Relaxed structures: amorphous Sn77Ga14Hf9 oxide

A learned potential made each cell by melting and quenching, and DFT then relaxed it at 0 K.

A cell of the glass, with its volume free (Ga4Hf3O64Sn26), relaxed in r2SCAN+rVV10:
97
Lattice="10.615 0 0 0 10.615 0 0 0 10.615" pbc="T T T"
O 6.415 4.14 0.207
Sn 6.614 2.082 0.425
Sn 2.108 2.701 0.352
O 0.32 6.058 0.518
Sn 1.611 10.119 0.626
O 0.136 3.318 0.811
O 3.907 6.683 0.924
O 5.637 0.447 0.957
Sn 8.92 6.609 1.048
Sn 4.777 4.86 1.129
O 6.951 6.913 1.085
O 10.304 10.21 1.072
O 2.786 4.404 1.319
O 2.518 1.091 1.587
O 7.863 9.714 1.632
Sn 1.957 6.342 1.708
O 1.819 8.387 1.727
Sn 6.087 8.668 1.705
O 5.123 2.87 1.909
O 7.833 2.734 1.976
Sn 4.391 1.013 2.461
O 9.538 7.847 2.519
O 9.193 5.248 2.561
O 4.257 9.628 2.612
Sn 9.683 3.257 2.661
O 5.609 5.163 2.97
Hf 9.585 9.868 3.073
O 3.281 7.002 3.183
O 1.113 10.202 3.283
O 9.928 1.295 3.351
Sn 6.533 3.326 3.385
O 1.084 5.986 3.491
O 5.955 7.897 3.625
O 6.068 1.279 3.713
O 0.793 3.284 3.719
Sn 2.67 8.88 3.718
O 3.3 1.937 3.918
Sn 9.918 6.641 4.101
Hf 1.279 1.336 4.366
O 8.269 3.685 4.419
Sn 4.615 6.397 4.474
O 7.973 9.763 4.468
O 3.446 4.667 4.672
O 10.378 8.634 4.755
O 8.146 6.62 4.977
Sn 1.461 4.655 5.119
Ga 7.103 8.121 5.087
O 5.864 3.624 5.249
O 2.667 10.368 5.196
Sn 6.596 0.413 5.415
O 3.535 8.019 5.41
Sn 3.981 2.907 5.582
O 10.348 5.443 5.656
Sn 7.419 4.898 5.803
O 1.864 2.793 6.023
O 5.918 6.285 5.964
O 0.267 0.792 6.075
O 4.975 1.285 6.316
O 6.185 9.226 6.298
O 7.974 1.299 6.426
Sn 10.252 9.583 6.576
O 2.267 5.548 6.831
Sn 3.291 9.497 6.918
O 8.832 8.371 7.082
O 1.344 8.641 7.251
O 4.132 3.475 7.534
O 7.593 4.187 7.645
O 2.652 0.826 7.691
Ga 1.319 6.845 7.707
O 4.309 7.895 7.916
Sn 0.885 1.647 7.983
Hf 8.285 1.716 8.273
O 10.354 6.087 8.293
O 4.719 10.291 8.278
O 9.93 0.201 8.352
Sn 4.455 1.64 8.409
O 9.963 2.957 8.369
Ga 3.165 4.839 8.381
Sn 6.125 8.854 8.355
O 7.104 7.015 8.467
Ga 8.965 7.269 8.524
O 7.491 10.191 8.886
O 6.375 2.14 8.973
Sn 6.701 5.164 9.138
O 1.717 3.757 9.159
O 2.297 6.391 9.243
O 4.724 5.469 9.38
Sn 10.497 4.557 9.71
Sn 3.727 7.669 9.825
O 2.514 9.229 9.771
O 1.235 1.168 9.973
O 8.616 5.296 10.043
O 3.954 2.465 10.164
O 9.216 8.101 10.154
O 5.451 8.607 10.35
O 8.445 1.46 10.375
Sn 8.785 10.067 10.419

A cell of the glass, with its volume free (Ga6Hf3O67Sn26), relaxed in r2SCAN+rVV10:
102
Lattice="10.7138 0 0 0 10.7138 0 0 0 10.7138" pbc="T T T"
O 9.743 8.372 0.528
Hf 1.143 9.383 0.516
O 5.503 8.379 0.597
O 10.552 5.453 0.731
O 1.893 1.124 0.798
O 4.439 2.575 0.837
O 2.723 4.364 0.8
O 3.467 6.881 0.839
Sn 3.896 0.548 0.906
Sn 9.214 0.746 1.121
O 7.829 4.072 1.063
O 7.447 6.676 1.065
O 5.87 0.402 1.233
Sn 1.668 6.073 1.185
O 3.019 9.516 1.488
O 8.055 9.81 1.464
O 10.36 2.24 1.783
Sn 9.625 4.108 1.795
O 10.684 10.354 2.14
Sn 4.25 8.041 2.244
Ga 3.353 3.297 2.268
O 0.969 7.857 2.255
O 7.946 1.463 2.604
Sn 9.676 8.381 2.627
Ga 1.166 1.291 2.672
O 3.351 1.279 2.788
Sn 7.15 6.548 2.98
Sn 6.815 10.458 3.009
O 1.586 3.106 3.105
O 9.21 6.301 3.147
O 1.994 5.661 3.158
O 5.178 6.395 3.151
O 7.792 8.421 3.463
O 5.322 9.195 3.505
O 9.086 3.882 3.7
O 3.985 3.885 3.917
O 3.26 8.06 4.059
Sn 1.493 7.239 4.329
O 1.522 0.245 4.366
Sn 8.598 2.07 4.403
O 5.49 0.794 4.453
O 10.527 8.404 4.543
O 7.039 5.311 4.619
Sn 3.518 0.636 4.665
O 8 0.113 4.764
Sn 1.852 4.11 4.815
O 10.491 2.188 4.957
Sn 4.966 5.217 5.022
Sn 9.073 5.421 5.091
O 0.356 5.593 5.098
Ga 4.797 8.561 5.289
O 2.697 2.263 5.661
O 7.135 2.509 5.661
O 2.984 5.654 5.67
O 5.333 6.937 6.009
O 3.538 9.773 5.982
Sn 0.67 0.932 6.125
Sn 6.546 0.479 6.19
O 8.556 7.102 6.301
O 1.356 7.669 6.48
O 6.253 9.214 6.455
O 5.057 3.876 6.624
O 9.036 4.09 6.582
Sn 10.133 8.329 6.567
O 9.892 10.334 6.598
O 1.404 4.069 6.976
O 4.773 0.981 7.152
Ga 3.817 2.602 7.15
Ga 6.778 7.247 7.229
Hf 7.088 3.556 7.459
Sn 2.05 6.024 7.503
O 1.978 0.613 7.573
O 7.52 1.226 7.838
O 10.425 1.748 7.878
O 6.812 5.456 7.86
Sn 3.566 10.118 8.071
Sn 10.372 3.907 8.178
O 3.554 8.145 8.341
O 0.202 5.923 8.397
O 9.989 8.728 8.523
Sn 9.219 0.15 8.565
O 3.131 2.61 8.878
O 3.402 5.572 8.911
O 8.517 3.854 9.014
O 6.254 7.786 8.956
O 5.914 2.96 9.189
O 7.6 10.005 9.422
Sn 1.382 1.487 9.497
O 8.492 6.779 9.549
O 4.67 0.191 9.679
Ga 10.288 7.185 9.713
O 2.227 10.216 9.69
O 0.587 3.263 9.819
Sn 4.527 7.175 9.811
Sn 6.478 1.07 9.872
Sn 4.132 3.912 10.057
Sn 7.466 5.162 10.149
O 10.511 0.159 10.197
O 8.344 1.579 10.288
O 1.316 7.518 10.346
O 5.473 5.386 10.426
Hf 7.505 8.357 10.6

A cell of the glass, with its volume free (Ga4Hf3O64Sn26), relaxed in r2SCAN+rVV10:
97
Lattice="10.6019 0 0 0 10.6019 0 0 0 10.6019" pbc="T T T"
O 0.882 1.336 0.074
Sn 7.318 8.578 0.11
O 1.887 4.567 0.232
Sn 9.921 10.571 0.203
O 10.09 6.821 0.316
O 4.692 3.746 0.529
Sn 0.364 3.131 0.647
O 3.014 9.666 0.74
O 7.513 4.87 0.817
O 7.901 10.536 0.807
Ga 5.707 5.438 0.984
Hf 1.191 6.216 1.365
O 6.21 7.416 1.488
O 9.153 2.28 1.564
O 10.255 4.738 1.625
O 3.428 6.841 1.614
Sn 3.554 2.386 1.702
O 1.658 2.796 2.121
O 0.067 10.196 2.101
Sn 7.641 1.084 2.423
Sn 8.515 4.064 2.395
O 8.387 8.689 2.504
O 1.255 7.824 2.636
Sn 2.023 9.736 2.568
O 3.241 0.775 2.915
O 5.429 5.372 2.908
O 6.902 2.928 2.989
Ga 7.369 7.29 2.954
O 6.033 0.304 3.208
O 1.51 5.409 3.343
Sn 4.418 7.105 3.319
O 3.759 3.421 3.422
O 8.114 5.731 3.449
O 3.705 8.997 3.593
Sn 9.625 9.395 3.892
O 8.877 0.732 3.96
Sn 1.763 3.558 4.05
O 9.509 3.758 4.209
O 6.145 7.667 4.311
Hf 5.553 3.755 4.443
Hf 4.556 0.139 4.473
O 0.804 1.952 4.537
O 9.858 7.373 4.528
O 0.969 9.492 4.508
Sn 1.234 7.093 4.612
O 3.248 6.61 4.867
Sn 9.031 5.476 5.261
O 4.89 2.049 5.398
Sn 9.622 2.069 5.396
O 7.319 4.136 5.64
O 8.375 9.359 5.603
O 2.921 0.469 5.727
O 0.432 5.522 5.793
O 4.871 4.98 5.857
O 2.335 3.59 6.037
Sn 6.84 8.21 6.142
O 5.168 9.48 6.112
O 10.42 0.52 6.428
O 1.951 8.038 6.394
O 7.886 6.52 6.534
Sn 1.428 9.99 6.561
O 8.079 1.5 6.782
Sn 3.616 7.042 6.842
Sn 3.339 2.069 6.985
O 9.929 3.367 7.039
Sn 6.35 5.105 7.192
O 5.541 7.038 7.322
Sn 0.971 4.496 7.457
O 10.453 8.861 7.524
Sn 8.914 10.236 7.464
O 2.629 5.73 7.942
O 7.112 9.35 7.91
O 2.32 0.467 8.108
O 4.892 1.189 8.082
Sn 5.159 9.842 8.168
O 4.895 3.805 8.354
O 3.627 8.537 8.431
Sn 8.48 2.584 8.502
O 7.671 4.464 8.493
O 10.373 5.954 8.461
O 2.218 3.201 8.55
O 9.399 0.857 9.026
Sn 0.216 7.831 9.244
Sn 3.404 4.647 9.515
Ga 5.309 2.363 9.589
O 7.424 6.915 9.621
O 7.038 2.037 9.791
O 9.746 3.67 9.752
O 9.064 8.976 9.802
Sn 8.805 5.529 9.884
O 0.885 9.585 9.942
Ga 2.281 0.292 9.963
O 4.696 6.142 10.063
O 5.473 9.211 10.119
O 1.926 7.144 10.197
O 3.767 1.512 10.497
Sn 3.763 7.963 10.49

A cell of the glass, with its volume free (Ga4Hf3O64Sn26), relaxed in r2SCAN+rVV10:
97
Lattice="10.7771 0 0 0 10.7771 0 0 0 10.7771" pbc="T T T"
Sn 3.799 2.334 0.139
O 3.33 0.334 0.44
O 7.054 7.52 0.4
Ga 8.942 7.812 0.371
O 4.092 6.467 0.469
O 8.589 1.105 0.607
Sn 1.655 10.001 0.571
Ga 0.946 4.298 1.034
O 6.423 10.254 0.984
Sn 5.916 5.995 1.241
O 2.279 2.974 1.379
Sn 2.414 7.1 1.517
O 9.264 9.027 1.78
O 0.99 5.849 1.915
Sn 4.674 10.555 1.859
O 4.702 1.812 2.02
O 7.62 3.245 1.957
O 1.128 8.634 2.01
O 3.756 8.76 2.017
O 10.569 3.321 2.089
Sn 8.079 10.763 2.106
O 1.051 0.35 2.263
O 8.439 5.946 2.384
O 5.046 4.556 2.494
O 5.968 7.053 2.996
Sn 1.369 2.187 3.088
Sn 9.068 4.155 3.1
Sn 6.021 2.889 3.196
O 3.23 6.528 3.274
Sn 10.669 9.489 3.299
O 7.348 9.311 3.43
O 6.875 1.064 3.525
O 9.418 0.268 3.603
Sn 7.872 7.413 3.62
O 4.693 10.187 3.844
Sn 4.386 8.076 3.893
Ga 3.792 4.86 4.01
O 2.05 3.933 4.073
O 9.81 7.859 4.24
O 7.449 3.954 4.336
O 10.55 2.522 4.428
O 2.679 1.264 4.509
O 4.722 3.28 4.718
Sn 6.458 10.328 4.916
O 9.766 4.846 5.087
O 2.725 8.621 5.073
O 0.492 10.256 5.098
O 5.76 8.448 5.383
Ga 2.305 10.406 5.375
O 4.273 6.16 5.487
O 7.781 6.679 5.522
Hf 9.774 0.952 5.624
Sn 0.826 3.912 5.746
O 1.053 6.152 5.79
Sn 9.883 6.808 6.01
O 5.51 0.805 6.146
Sn 3.832 2.094 6.099
O 8.15 10.358 6.051
Sn 7.997 4.302 6.249
O 8.21 2.268 6.322
Sn 2.713 7.035 6.426
O 0.55 2.007 6.616
O 2.717 3.715 6.674
Hf 5.96 7.032 6.89
O 2.754 0.42 7.024
O 6.298 4.961 6.979
O 10.18 8.217 7.302
O 4.083 8.088 7.448
O 8.96 5.594 7.529
O 10.065 0.237 7.586
Sn 6.689 1.593 7.623
O 4.97 2.68 7.711
O 0.409 4.316 7.734
Sn 8.781 9.497 7.902
O 7.087 8.279 7.992
Sn 1.125 0.909 8.233
O 2.531 6.198 8.284
O 7.453 3.192 8.622
Sn 2.264 4.181 8.625
O 7.226 0.064 8.683
O 5.323 6.288 8.757
Sn 5.695 4.29 8.918
Sn 10.035 5.153 9.211
O 2.252 2.217 9.277
Sn 3.785 7.464 9.42
O 0.701 10.545 9.767
O 3.878 4.128 9.859
O 4.72 9.136 9.926
Sn 6.63 9.219 9.942
O 8.661 9.22 9.921
O 1.108 4.817 10.105
O 5.705 2.209 10.275
O 10.046 6.748 10.291
O 9.409 3.722 10.357
O 2.185 8.166 10.51
O 6.645 4.707 10.692
Hf 7.74 2.752 10.751
